Relaxed point defects in RuBiS (Pc)

Each is one defect in a periodic cell, named by the atoms that it adds and removes. Nearby atoms may have rearranged, and its site needn't be the most stable one. Unless it was free, the lattice is the bulk crystal's, which may come from another functional.

One interstitial Ru atom (Bi24Ru25S24, charge -4), loosely relaxed in r2SCAN:
73
Lattice="1.3054 0 11.7683 8.858 -6.3378 -5.9493 8.858 6.3378 -5.9493" pbc="T T T"
Ru 15.657 1.327 -10.201
S 14.549 -0.745 -9.665
Bi 12.074 3.946 -8.059
Ru 14.394 -1.363 -7.274
S 16.623 -0.705 -7.048
S 13.27 0.712 -6.733
Bi 10.803 -3.935 -5.154
Bi 10.777 2.394 -5.232
Bi 13.812 -2.445 -4.95
Bi 7.423 3.912 -4.949
Ru 9.832 4.979 -4.856
Bi 7.465 -2.425 -4.846
Ru 9.897 -1.344 -4.76
Ru 16.199 -1.32 -4.841
Ru 13.167 1.308 -4.371
Ru 6.859 1.37 -4.27
S 9.013 -5.663 -4.081
S 15.377 0.695 -4.071
S 9.063 0.696 -4.019
S 12.054 -0.763 -3.757
S 5.837 -0.731 -3.639
Bi 9.422 3.89 -2.353
Bi 9.512 -2.418 -2.239
Bi 12.507 2.368 -2.077
Bi 12.549 -3.932 -2.03
Ru 8.555 -5.015 -1.911
Bi 6.167 -3.918 -1.925
Ru 14.943 1.326 -1.875
Bi 6.194 2.425 -1.937
Ru 8.618 1.329 -1.826
Ru 11.901 -1.411 -1.352
Ru 5.64 -1.352 -1.281
S 14.11 -0.718 -1.115
S 7.828 -0.706 -1.036
S 4.486 0.727 -0.764
S 10.777 0.673 -0.829
S 17.067 0.737 -0.813
Bi 8.259 -3.928 0.707
Bi 8.31 2.423 0.713
Bi 14.641 2.368 0.662
Bi 11.581 3.666 0.736
Bi 4.988 -2.482 0.995
Bi 11.267 -2.484 1.009
Ru 13.703 -1.371 1.08
Ru 7.371 -1.344 1.146
Ru 4.367 1.342 1.584
Ru 10.669 1.321 1.571
Ru 10.392 -4.768 1.856
S 6.569 0.703 1.906
S 12.878 0.65 1.854
S 3.212 -0.77 1.963
S 9.523 5.692 2.091
S 9.529 -0.737 2.196
Bi 13.337 -2.399 3.631
Bi 7.015 3.949 3.631
Bi 6.94 -2.302 3.743
Bi 10.018 2.482 3.856
Ru 12.415 1.334 4.021
Bi 9.955 -3.831 4.091
Ru 6.107 1.36 4.092
Ru 2.91 -1.462 4.181
Ru 9.371 5.017 4.508
Ru 9.387 -1.288 4.629
S 1.847 0.614 4.607
S 11.602 -0.697 4.808
S 5.058 -0.667 4.968
S 8.253 0.774 5.117
Ru 2.805 -0.166 6.439
Bi 5.772 2.387 6.62
Ru 5.051 -1.402 7.272
S 4.151 0.696 7.96
Ru 3.611 1.39 10.093
S 2.733 -0.658 10.711

One interstitial Ru atom (Bi24Ru25S24, charge +3, atomic moments summing to 0.9 μB), loosely relaxed in r2SCAN:
73
Lattice="1.3054 0 11.7683 8.858 -6.3378 -5.9493 8.858 6.3378 -5.9493" pbc="T T T"
Ru 15.689 1.337 -10.225
S 14.581 -0.73 -9.659
Ru 14.442 -1.363 -7.307
S 16.653 -0.699 -7.049
S 13.288 0.707 -6.7
Bi 10.788 -3.969 -5.213
Bi 10.755 2.416 -5.225
Bi 13.902 -2.646 -5.072
Bi 7.451 -2.434 -4.905
Ru 16.224 -1.32 -4.876
Bi 7.439 3.906 -4.914
Ru 9.902 -1.349 -4.804
Ru 9.874 4.998 -4.799
Ru 6.829 1.328 -4.308
Ru 13.147 1.344 -4.303
S 15.409 0.744 -4.107
S 9.043 -5.657 -4.028
S 9.021 0.695 -4.041
S 5.701 -0.745 -3.729
S 11.824 -0.593 -3.699
Ru 13.978 -0.886 -3.061
Bi 9.49 -2.403 -2.263
Bi 9.512 3.954 -2.263
Bi 12.553 -3.886 -2.053
Bi 6.183 2.406 -1.999
Bi 12.519 2.492 -1.978
Ru 8.62 -5.01 -1.858
Bi 6.181 -3.937 -1.932
Ru 8.615 1.336 -1.852
Ru 14.955 1.352 -1.88
Ru 11.848 -1.215 -1.381
Ru 5.575 -1.36 -1.34
S 7.785 -0.699 -1.094
S 13.991 -0.467 -0.896
S 17.129 0.724 -0.854
S 4.432 0.694 -0.805
S 10.736 0.781 -0.78
Bi 8.319 -3.904 0.655
Bi 8.27 2.367 0.697
Bi 14.629 2.431 0.704
Bi 4.909 -2.419 0.987
Bi 11.291 -2.424 0.965
Bi 11.259 3.934 0.971
Ru 7.372 -1.373 1.093
Ru 13.743 -1.321 1.092
Ru 10.661 -4.992 1.571
Ru 4.328 1.268 1.588
Ru 10.674 1.349 1.583
S 6.537 0.628 1.865
S 12.883 0.719 1.88
S 9.541 -0.737 2.135
S 3.166 -0.749 2.185
S 9.519 5.615 2.15
Bi 13.342 -2.415 3.63
Bi 7.103 3.791 3.61
Bi 13.342 3.945 3.609
Bi 7.015 -2.369 3.654
Bi 10.011 -3.919 3.908
Bi 10.032 2.411 3.92
Ru 6.118 1.284 4.03
Ru 12.444 1.327 4.038
Ru 9.401 -1.351 4.536
Ru 9.403 4.989 4.53
Ru 3.054 -1.315 4.582
S 5.263 -0.701 4.831
S 11.614 -0.702 4.775
S 1.909 0.739 5.129
S 8.261 0.711 5.081
Bi 5.735 2.371 6.592
Ru 4.842 -1.334 7.014
S 4.002 0.679 7.787
Ru 3.58 1.322 9.956
S 2.752 -0.701 10.724

One interstitial Ru atom (Bi24Ru25S24, charge +1, atomic moments summing to 0.9 μB), loosely relaxed in r2SCAN:
73
Lattice="1.3054 0 11.7683 8.858 -6.3378 -5.9493 8.858 6.3378 -5.9493" pbc="T T T"
Ru 15.695 1.343 -10.228
S 14.581 -0.73 -9.665
Ru 14.442 -1.37 -7.313
S 16.652 -0.697 -7.056
S 13.296 0.71 -6.71
Bi 10.792 -3.955 -5.209
Bi 10.758 2.415 -5.227
Bi 13.879 -2.628 -5.06
Bi 7.454 -2.437 -4.907
Ru 16.238 -1.334 -4.887
Bi 7.44 3.905 -4.919
Ru 9.879 -1.345 -4.811
Ru 9.873 4.994 -4.796
Ru 6.828 1.336 -4.305
Ru 13.141 1.372 -4.317
S 15.39 0.733 -4.078
S 9.047 -5.653 -4.031
S 9.026 0.698 -4.042
S 5.705 -0.743 -3.729
S 11.827 -0.572 -3.685
Ru 14.005 -0.9 -3.078
Bi 9.501 -2.402 -2.267
Bi 9.513 3.95 -2.265
Bi 12.572 -3.862 -2.054
Bi 6.186 2.41 -1.993
Bi 12.517 2.491 -1.99
Ru 8.621 -5.002 -1.856
Bi 6.187 -3.934 -1.936
Ru 8.613 1.339 -1.854
Ru 14.941 1.384 -1.841
Ru 5.574 -1.363 -1.341
Ru 11.837 -1.241 -1.338
S 7.786 -0.7 -1.097
S 13.968 -0.462 -0.92
S 17.134 0.712 -0.852
S 4.435 0.697 -0.8
S 10.741 0.788 -0.782
Bi 8.302 -3.92 0.67
Bi 8.27 2.368 0.696
Bi 14.627 2.431 0.702
Bi 4.916 -2.418 0.99
Bi 11.277 -2.433 0.969
Bi 11.257 3.929 0.969
Ru 7.373 -1.371 1.087
Ru 13.732 -1.335 1.083
Ru 10.663 -4.987 1.579
Ru 4.328 1.273 1.589
Ru 10.673 1.352 1.584
S 6.539 0.632 1.861
S 12.883 0.709 1.873
S 9.536 -0.74 2.134
S 3.169 -0.748 2.192
S 9.518 5.612 2.153
Bi 7.009 -2.374 3.648
Bi 13.346 -2.415 3.62
Bi 7.102 3.788 3.597
Bi 13.346 3.94 3.608
Bi 10.008 -3.927 3.914
Bi 10.028 2.407 3.924
Ru 6.121 1.284 4.033
Ru 12.444 1.327 4.031
Ru 9.397 -1.368 4.532
Ru 9.417 4.985 4.534
Ru 3.046 -1.335 4.584
S 5.256 -0.703 4.828
S 11.614 -0.708 4.769
S 8.267 0.701 5.085
S 1.925 0.758 5.127
Bi 5.739 2.371 6.584
Ru 4.836 -1.339 7.019
S 4.007 0.685 7.786
Ru 3.583 1.328 9.961
S 2.76 -0.702 10.728

One interstitial Ru atom (Bi24Ru25S24, charge -1, atomic moments summing to 0.9 μB), loosely relaxed in r2SCAN:
73
Lattice="1.3054 0 11.7683 8.858 -6.3378 -5.9493 8.858 6.3378 -5.9493" pbc="T T T"
Ru 15.692 1.332 -10.228
S 14.515 -0.744 -9.704
Ru 14.27 -1.369 -7.268
S 16.468 -0.738 -7.217
S 13.248 0.702 -6.717
Bi 10.784 -3.964 -5.206
Bi 10.781 2.376 -5.219
Bi 7.448 -2.445 -4.89
Bi 13.763 -2.432 -4.94
Bi 7.449 3.908 -4.861
Ru 9.863 -1.358 -4.804
Ru 9.902 4.975 -4.788
Ru 16.146 -1.353 -4.689
Ru 6.832 1.344 -4.259
Ru 13.163 1.333 -4.323
S 9.059 -5.666 -4.024
S 9.04 0.676 -4.023
S 15.355 0.677 -4.047
S 12.016 -0.747 -3.764
S 5.723 -0.746 -3.704
Bi 9.519 -2.406 -2.256
Bi 9.58 3.851 -2.278
Bi 12.619 -3.838 -2.038
Bi 12.516 2.398 -1.998
Bi 6.171 -3.938 -1.942
Ru 14.945 1.335 -1.88
Bi 6.154 2.412 -1.931
Ru 8.602 -5.007 -1.847
Ru 8.595 1.311 -1.831
Ru 11.91 -1.366 -1.374
Ru 5.568 -1.378 -1.314
S 7.777 -0.719 -1.072
S 14.121 -0.701 -1.118
S 4.423 0.707 -0.767
S 10.752 0.689 -0.803
S 17.107 0.711 -0.838
Ru 9.554 5.539 -0.124
Bi 8.235 -3.956 0.698
Bi 8.256 2.394 0.718
Bi 14.619 2.37 0.662
Bi 11.243 -2.445 0.947
Bi 11.369 3.789 0.896
Bi 4.926 -2.449 1.013
Ru 7.354 -1.369 1.114
Ru 13.671 -1.366 1.053
Ru 10.637 -5 1.576
Ru 4.315 1.332 1.617
Ru 10.648 1.319 1.584
S 12.865 0.666 1.833
S 6.535 0.677 1.881
S 9.516 -0.752 2.149
S 3.195 -0.745 2.176
S 9.428 5.605 2.209
Bi 13.291 -2.43 3.573
Bi 13.347 3.926 3.618
Bi 7.023 -2.421 3.654
Bi 7.005 3.93 3.702
Bi 9.993 -3.931 3.922
Bi 10.006 2.411 3.917
Ru 12.425 1.32 4.012
Ru 6.131 1.324 4.073
Ru 9.392 -1.372 4.545
Ru 3.197 -1.335 4.53
Ru 9.385 4.96 4.579
S 5.349 -0.721 4.841
S 11.6 -0.718 4.777
S 8.273 0.723 5.115
S 2.03 0.793 5.098
Bi 5.737 2.363 6.617
Ru 4.875 -1.368 7.057
S 4 0.644 7.786
Ru 3.553 1.316 9.955
S 2.747 -0.723 10.739

One interstitial S atom (Bi24Ru24S25, charge +2), loosely relaxed in r2SCAN:
73
Lattice="1.3054 0 11.7683 8.858 -6.3378 -5.9493 8.858 6.3378 -5.9493" pbc="T T T"
Ru 15.611 1.334 -10.238
S 14.525 -0.755 -9.656
Ru 14.414 -1.363 -7.262
S 16.605 -0.722 -7.02
S 13.271 0.712 -6.696
Bi 10.78 2.366 -5.182
Bi 10.795 -3.94 -5.133
Bi 13.804 -2.436 -4.952
Bi 7.426 -2.438 -4.87
Bi 7.433 3.895 -4.878
Ru 9.865 -1.357 -4.762
Ru 16.218 -1.35 -4.81
Ru 9.87 4.962 -4.777
Ru 13.174 1.332 -4.306
Ru 6.838 1.333 -4.245
S 8.935 -5.676 -4.131
S 15.395 0.68 -4.055
S 9.049 0.675 -3.993
S 5.71 -0.745 -3.681
S 12.037 -0.747 -3.748
Bi 9.506 3.907 -2.251
Bi 9.481 -2.398 -2.229
Bi 12.74 -3.754 -2.064
Bi 6.088 -3.906 -1.952
Bi 12.489 2.382 -1.977
Ru 8.46 -5.043 -1.924
Ru 14.931 1.33 -1.878
Bi 6.187 2.417 -1.922
Ru 8.621 1.319 -1.811
Ru 11.893 -1.379 -1.338
Ru 5.568 -1.348 -1.304
S 7.783 -0.708 -1.058
S 14.121 -0.7 -1.094
S 10.761 0.695 -0.771
S 17.08 0.718 -0.834
S 4.456 0.73 -0.723
Bi 8.324 -4.022 0.679
Bi 8.262 2.374 0.73
Bi 14.562 2.383 0.655
Bi 4.992 -2.495 1.005
Bi 11.256 -2.428 1.04
Bi 11.278 3.892 0.999
Ru 7.394 -1.381 1.127
Ru 13.693 -1.361 1.088
Ru 4.377 1.324 1.62
Ru 10.654 1.337 1.602
Ru 10.69 -5.021 1.766
S 6.571 0.653 1.9
S 12.862 0.674 1.858
S 3.272 -0.794 2.108
S 9.53 -0.741 2.191
S 9.532 5.592 2.208
Bi 7.041 -2.44 3.642
Bi 13.333 -2.4 3.646
Bi 13.336 3.933 3.65
Bi 7.038 3.953 3.669
Bi 10.01 2.408 3.947
Bi 10.007 -3.903 4.043
Ru 12.428 1.323 4.036
S 1.711 0.687 4.077
Ru 6.168 1.313 4.09
Ru 3.069 -1.283 4.612
Ru 9.395 -1.348 4.585
Ru 9.408 4.974 4.571
S 5.363 -0.748 4.85
S 11.608 -0.703 4.82
S 8.286 0.724 5.138
S 2.776 0.763 5.787
Bi 5.773 2.391 6.642
Ru 4.871 -1.355 7.058
S 4.122 0.668 7.988
Ru 3.596 1.334 10.082
S 2.759 -0.713 10.775

One interstitial S atom (Bi24Ru24S25, charge +4), loosely relaxed in r2SCAN:
73
Lattice="1.3054 0 11.7683 8.858 -6.3378 -5.9493 8.858 6.3378 -5.9493" pbc="T T T"
Ru 15.71 1.36 -10.234
S 14.563 -0.712 -9.677
Ru 14.429 -1.32 -7.293
S 16.641 -0.665 -7.058
S 13.279 0.757 -6.738
Bi 10.768 -3.92 -5.223
Bi 10.736 2.4 -5.23
Bi 13.609 -2.173 -4.972
Bi 7.448 -2.41 -4.896
Ru 16.2 -1.268 -4.854
Bi 7.446 3.922 -4.893
Ru 9.872 -1.313 -4.802
Ru 9.87 5.017 -4.813
Ru 13.131 1.338 -4.311
Ru 6.815 1.362 -4.28
S 15.35 0.721 -4.069
S 9.058 -5.634 -4.033
S 9.012 0.703 -4.049
S 5.714 -0.727 -3.701
S 11.91 -0.628 -3.699
Bi 9.511 -2.388 -2.265
Bi 9.542 3.993 -2.306
Bi 6.198 -3.91 -1.962
Bi 12.507 -3.887 -1.957
Bi 12.517 2.45 -1.976
Ru 8.625 -4.993 -1.859
Ru 8.613 1.326 -1.87
Ru 14.944 1.35 -1.883
Bi 6.183 2.441 -1.931
Ru 11.888 -1.312 -1.373
Ru 5.592 -1.356 -1.323
S 7.795 -0.7 -1.096
S 14.049 -0.596 -1.063
S 4.456 0.735 -0.77
S 10.775 0.734 -0.817
S 17.142 0.757 -0.847
Bi 8.55 2.638 0.471
Bi 8.293 -4.007 0.687
Bi 14.618 2.404 0.684
Bi 4.878 -2.502 0.93
Bi 11.268 -2.408 0.972
Bi 11.344 3.961 1.004
Ru 7.373 -1.46 1.078
Ru 13.689 -1.303 1.071
Ru 10.682 -4.98 1.586
Ru 4.348 1.319 1.643
Ru 10.675 1.356 1.567
S 12.871 0.709 1.852
S 6.495 2.091 1.907
S 9.536 -0.726 2.122
S 6.26 0.055 2.091
S 9.543 5.646 2.146
S 3.136 -0.757 2.175
Bi 13.344 -2.376 3.594
Bi 13.351 3.944 3.626
Bi 7.06 -2.467 3.711
Bi 6.983 4.22 3.737
Bi 10.035 -3.903 3.908
Bi 9.993 2.445 3.892
Ru 6.114 1.318 4.039
Ru 12.424 1.348 4.013
Ru 9.395 -1.341 4.527
Ru 9.421 5.014 4.547
Ru 3.076 -1.317 4.574
S 11.609 -0.683 4.775
S 5.287 -0.728 4.891
S 1.93 0.747 5.138
S 8.281 0.74 5.091
Bi 5.747 2.431 6.631
Ru 4.878 -1.316 7.047
S 4.029 0.711 7.794
Ru 3.607 1.352 9.974
S 2.775 -0.679 10.724

One interstitial S atom (Bi24Ru24S25, charge -2), loosely relaxed in r2SCAN:
73
Lattice="1.3054 0 11.7683 8.858 -6.3378 -5.9493 8.858 6.3378 -5.9493" pbc="T T T"
Ru 15.727 1.339 -10.257
S 14.576 -0.723 -9.754
Ru 14.503 -1.208 -7.408
S 16.687 -0.67 -7.061
S 13.328 0.864 -6.798
Bi 10.93 -3.94 -5.161
Bi 10.762 2.408 -5.216
Bi 13.413 -1.442 -4.999
Bi 7.476 -2.447 -4.897
Ru 16.264 -1.222 -4.874
Bi 7.426 3.889 -4.918
Ru 9.851 -1.311 -4.78
Ru 9.869 4.956 -4.784
Ru 13.197 1.402 -4.3
Ru 6.801 1.337 -4.248
S 9.098 -5.64 -4.053
S 15.428 0.759 -4.057
S 8.991 0.715 -4.005
S 5.716 -0.752 -3.717
S 11.504 -0.254 -3.365
Bi 9.549 -2.404 -2.249
Bi 9.516 3.928 -2.244
Bi 12.598 -3.905 -2.095
Bi 6.283 -3.879 -1.987
Ru 8.678 -5.007 -1.864
Ru 14.968 1.34 -1.865
Bi 12.548 2.41 -1.923
Bi 6.163 2.47 -1.864
Ru 8.6 1.344 -1.794
Ru 5.604 -1.401 -1.334
Ru 11.905 -1.359 -1.312
S 7.808 -0.713 -1.055
S 14.135 -0.715 -1.123
S 17.141 0.715 -0.864
S 4.408 0.591 -0.795
S 10.771 0.733 -0.681
Bi 8.337 -3.973 0.681
Bi 8.321 2.406 0.723
Bi 14.629 2.373 0.687
S 5.634 2.685 0.863
Bi 4.952 -2.464 1.002
Bi 11.315 -2.476 0.998
Bi 11.276 3.899 1.008
Ru 7.411 -1.461 1.132
Ru 13.711 -1.358 1.071
Ru 10.693 -5.006 1.606
Ru 4.39 1.049 1.641
Ru 10.696 1.313 1.642
S 12.893 0.677 1.854
S 6.599 0.443 2.009
S 3.133 -0.872 2.242
S 9.58 -0.782 2.172
S 9.537 5.612 2.161
Bi 13.405 -2.392 3.615
Bi 13.358 3.933 3.616
Bi 6.997 3.954 3.569
Bi 7.048 -2.439 3.685
Bi 10.058 -3.927 3.948
Bi 9.989 2.418 3.932
Ru 12.44 1.362 4.035
Ru 6.13 1.284 4.11
Ru 9.399 4.974 4.545
Ru 3.062 -1.406 4.608
Ru 9.409 -1.379 4.556
S 11.633 -0.698 4.796
S 5.286 -0.739 4.853
S 1.977 0.731 5.13
S 8.274 0.713 5.138
Bi 5.746 2.385 6.606
Ru 4.858 -1.373 7.037
S 4.037 0.668 7.803
Ru 3.6 1.323 9.983
S 2.756 -0.714 10.739

One interstitial S atom (Bi24Ru24S25, charge +3, atomic moments summing to 0.9 μB), loosely relaxed in r2SCAN:
73
Lattice="1.3054 0 11.7683 8.858 -6.3378 -5.9493 8.858 6.3378 -5.9493" pbc="T T T"
Ru 15.706 1.361 -10.239
S 14.566 -0.713 -9.692
Ru 14.453 -1.312 -7.3
S 16.65 -0.666 -7.057
S 13.286 0.759 -6.735
Bi 10.782 -3.916 -5.211
Bi 10.74 2.406 -5.23
Bi 13.58 -2.157 -4.987
Bi 7.45 -2.408 -4.897
Ru 16.183 -1.274 -4.859
Bi 7.442 3.921 -4.899
Ru 9.86 -1.301 -4.801
Ru 9.863 5.013 -4.813
Ru 6.812 1.366 -4.279
Ru 13.134 1.373 -4.307
S 15.343 0.717 -4.069
S 9.055 -5.629 -4.041
S 9.009 0.707 -4.049
S 5.714 -0.723 -3.703
S 11.897 -0.594 -3.683
Bi 9.513 -2.379 -2.267
Bi 9.54 3.987 -2.305
Bi 6.203 -3.907 -1.964
Bi 12.499 -3.885 -1.979
Bi 12.518 2.452 -1.972
Ru 8.628 -4.993 -1.86
Ru 8.618 1.333 -1.869
Ru 14.946 1.352 -1.881
Bi 6.187 2.441 -1.921
Ru 11.885 -1.309 -1.358
Ru 5.596 -1.354 -1.327
S 7.801 -0.694 -1.091
S 14.054 -0.604 -1.068
S 17.143 0.756 -0.85
S 4.445 0.726 -0.761
S 10.78 0.733 -0.808
Bi 8.545 2.631 0.499
Bi 8.296 -4.009 0.686
Bi 14.618 2.405 0.683
Bi 4.898 -2.497 0.93
Bi 11.27 -2.411 0.976
Bi 11.341 3.958 1.006
Ru 7.397 -1.461 1.078
Ru 13.695 -1.311 1.069
Ru 10.681 -4.981 1.591
Ru 10.69 1.358 1.573
Ru 4.288 1.255 1.659
S 12.88 0.705 1.852
S 6.469 2.077 1.88
S 9.543 -0.724 2.127
S 6.246 0.04 2.095
S 9.546 5.647 2.147
S 3.125 -0.778 2.183
Bi 13.357 -2.376 3.595
Bi 13.355 3.947 3.626
Bi 7.065 -2.466 3.704
Bi 6.98 4.205 3.719
Bi 10.043 -3.9 3.915
Bi 9.998 2.445 3.892
Ru 6.115 1.322 4.031
Ru 12.431 1.352 4.014
Ru 9.401 -1.338 4.529
Ru 9.417 5.01 4.541
Ru 3.074 -1.322 4.58
S 11.616 -0.681 4.777
S 5.287 -0.728 4.889
S 1.932 0.748 5.14
S 8.281 0.745 5.084
Bi 5.745 2.428 6.619
Ru 4.879 -1.317 7.049
S 4.031 0.713 7.794
Ru 3.608 1.354 9.972
S 2.773 -0.68 10.723

One interstitial S atom (Bi24Ru24S25, charge -1, atomic moments summing to 0.9 μB), loosely relaxed in r2SCAN:
73
Lattice="1.3054 0 11.7683 8.858 -6.3378 -5.9493 8.858 6.3378 -5.9493" pbc="T T T"
Ru 15.731 1.339 -10.248
S 14.572 -0.715 -9.74
Ru 14.494 -1.214 -7.419
S 16.671 -0.715 -7.044
S 13.337 0.872 -6.805
Bi 10.919 -3.952 -5.153
Bi 10.766 2.422 -5.22
Bi 13.231 -1.397 -5.018
Bi 7.479 -2.446 -4.898
Ru 16.099 -1.407 -4.868
Bi 7.437 3.892 -4.908
Ru 9.858 -1.309 -4.778
Ru 9.875 4.975 -4.788
Ru 6.812 1.329 -4.269
Ru 13.186 1.408 -4.304
S 15.39 0.681 -4.056
S 9.094 -5.644 -4.029
S 8.995 0.715 -4.022
S 5.72 -0.753 -3.72
S 11.481 -0.232 -3.332
Bi 9.533 3.925 -2.251
Bi 9.546 -2.416 -2.238
Bi 12.611 -3.884 -2.074
Bi 6.289 -3.865 -1.983
Ru 14.967 1.323 -1.869
Bi 12.562 2.427 -1.923
Bi 6.172 2.463 -1.924
Ru 8.667 -5.027 -1.83
Ru 8.613 1.342 -1.808
Ru 5.61 -1.383 -1.328
Ru 11.905 -1.352 -1.293
S 7.817 -0.713 -1.054
S 14.132 -0.716 -1.111
S 17.139 0.712 -0.857
S 4.431 0.624 -0.8
S 10.793 0.736 -0.675
Bi 8.313 -4.012 0.709
Bi 8.363 2.328 0.718
Bi 14.633 2.372 0.684
S 5.672 2.812 0.739
Bi 11.31 -2.482 1.005
Bi 4.954 -2.439 1.009
Bi 11.288 3.901 1.008
Ru 7.416 -1.449 1.139
Ru 13.717 -1.362 1.08
Ru 10.688 -5.017 1.6
Ru 10.718 1.315 1.649
Ru 4.46 1.154 1.654
S 12.909 0.674 1.86
S 6.644 0.501 1.994
S 9.52 5.586 2.148
S 3.169 -0.811 2.226
S 9.586 -0.784 2.176
Bi 13.396 -2.404 3.608
Bi 6.992 3.932 3.622
Bi 13.367 3.94 3.619
Bi 7.046 -2.443 3.68
Bi 10.051 -3.938 3.944
Bi 10 2.411 3.939
Ru 12.45 1.365 4.036
Ru 6.142 1.286 4.106
Ru 9.393 4.967 4.544
Ru 3.064 -1.388 4.61
Ru 9.414 -1.386 4.555
S 5.292 -0.737 4.848
S 11.632 -0.698 4.791
S 1.98 0.732 5.133
S 8.281 0.702 5.13
Bi 5.746 2.379 6.608
Ru 4.866 -1.37 7.036
S 4.037 0.665 7.806
Ru 3.597 1.319 9.988
S 2.754 -0.714 10.733

Bi in place of one Ru atom (Bi25Ru23S24, charge +1), loosely relaxed in r2SCAN:
72
Lattice="1.3054 0 11.7683 8.858 -6.3378 -5.9493 8.858 6.3378 -5.9493" pbc="T T T"
Ru 15.669 1.331 -10.227
S 14.552 -0.733 -9.649
Ru 14.442 -1.348 -7.3
S 16.635 -0.705 -7.031
S 13.302 0.757 -6.753
Bi 10.774 -3.956 -5.192
Bi 10.779 2.411 -5.212
Bi 13.823 -2.468 -4.966
Bi 7.426 -2.424 -4.896
Bi 7.437 3.911 -4.912
Ru 9.868 -1.338 -4.834
Ru 16.206 -1.334 -4.837
Ru 9.864 4.997 -4.792
Ru 13.182 1.373 -4.378
Ru 6.822 1.358 -4.292
S 12.068 -0.687 -4.122
S 15.403 0.715 -4.081
S 9.022 -5.657 -4.023
S 9.04 0.711 -4.033
S 5.69 -0.726 -3.723
Bi 9.398 -2.451 -2.293
Bi 9.504 3.965 -2.264
Bi 12.475 -4.075 -1.983
Bi 6.162 -3.902 -1.956
Bi 6.156 2.435 -1.976
Bi 12.617 2.503 -2.035
Ru 8.566 1.385 -1.853
Ru 15.047 1.38 -1.883
Ru 8.568 -5.013 -1.85
Bi 11.964 -1.079 -1.405
Ru 5.554 -1.334 -1.331
S 7.773 -0.686 -1.1
S 14.537 -0.669 -0.996
S 4.426 0.731 -0.787
S 17.171 0.747 -0.84
S 10.616 1.094 -0.739
Bi 8.275 -3.945 0.696
Bi 8.217 2.4 0.713
Bi 14.608 2.413 0.656
Bi 4.944 -2.411 0.99
Bi 11.259 3.931 0.982
Ru 7.369 -1.333 1.098
Ru 13.703 -1.345 1.105
Bi 11.28 -2.486 1.179
Ru 10.65 -5.016 1.629
Ru 4.322 1.323 1.624
Ru 10.629 1.398 1.618
S 12.851 0.719 1.827
S 6.521 0.672 1.874
S 3.182 -0.745 2.174
S 9.508 -0.712 2.164
S 9.514 5.6 2.158
Bi 7.028 -2.37 3.629
Bi 7.053 3.89 3.619
Bi 13.34 3.95 3.604
Bi 13.335 -2.401 3.657
Bi 10.011 -3.916 3.96
Ru 12.429 1.347 4.016
Bi 10.014 2.43 3.955
Ru 6.088 1.317 4.055
Ru 9.379 -1.334 4.549
Ru 9.421 4.986 4.534
Ru 3.047 -1.38 4.583
S 5.271 -0.709 4.824
S 11.591 -0.679 4.768
S 8.253 0.726 5.108
S 1.875 0.672 5.171
Bi 5.727 2.383 6.598
Ru 4.836 -1.344 7.013
S 4.007 0.678 7.797
Ru 3.582 1.33 9.981
S 2.765 -0.701 10.736

Bi in place of one Ru atom (Bi25Ru23S24, charge +3), relaxed in r2SCAN:
72
Lattice="1.3054 0 11.7683 8.858 -6.3378 -5.9493 8.858 6.3378 -5.9493" pbc="T T T"
Ru 15.649 1.309 -10.21
S 14.518 -0.74 -9.657
Ru 14.418 -1.343 -7.265
S 16.634 -0.712 -7.011
S 13.283 0.737 -6.716
Bi 10.845 2.444 -5.255
Bi 10.776 -4.254 -5.153
Bi 10.105 -1.249 -4.986
Bi 13.841 -2.463 -4.935
Bi 7.412 3.922 -4.891
Ru 16.236 -1.332 -4.826
Ru 9.866 4.986 -4.792
Ru 6.812 1.347 -4.274
Ru 13.229 1.381 -4.314
S 8.959 -5.736 -3.963
S 15.407 0.682 -4.049
S 9.002 0.987 -3.937
S 5.658 -0.722 -3.701
S 12.364 -0.683 -3.624
Bi 9.514 3.964 -2.232
Bi 9.462 -2.455 -2.084
Bi 12.529 -3.921 -1.965
Bi 12.526 2.432 -1.991
Bi 6.164 -3.928 -1.925
Ru 14.962 1.343 -1.89
Bi 6.177 2.438 -1.922
Ru 8.594 -5.031 -1.814
Ru 8.605 1.365 -1.783
Ru 11.923 -1.345 -1.357
Ru 5.566 -1.321 -1.326
S 7.751 -0.651 -1.059
S 14.136 -0.683 -1.099
S 4.439 0.732 -0.766
S 10.786 0.744 -0.8
S 17.105 0.724 -0.842
Bi 14.576 2.391 0.637
Bi 8.266 -3.958 0.733
Bi 8.26 2.414 0.748
Bi 4.939 -2.412 0.989
Bi 11.266 -2.432 0.984
Bi 11.257 3.924 0.964
Ru 7.362 -1.33 1.106
Ru 13.702 -1.345 1.059
Ru 10.661 -5.001 1.597
Ru 10.65 1.359 1.566
Ru 4.338 1.341 1.652
S 12.868 0.707 1.788
S 6.54 0.688 1.904
S 9.476 -0.734 2.109
S 3.196 -0.75 2.203
S 9.525 5.61 2.165
Bi 13.391 -2.453 3.567
Bi 6.967 -2.39 3.643
Bi 13.359 3.963 3.59
Bi 6.998 3.955 3.664
Bi 9.98 -3.918 3.916
Ru 12.445 1.393 3.944
Bi 10.004 2.443 3.911
Ru 6.104 1.331 4.074
S 11.566 -0.68 4.27
Ru 9.319 -1.357 4.518
Ru 3.052 -1.35 4.584
Ru 9.387 4.995 4.553
S 5.262 -0.688 4.833
S 8.256 0.741 5.099
S 1.917 0.72 5.157
Bi 5.728 2.397 6.598
Bi 8.595 -2.462 6.853
Ru 4.826 -1.331 7.017
S 3.997 0.675 7.79
Ru 3.566 1.331 9.97
S 2.742 -0.713 10.723
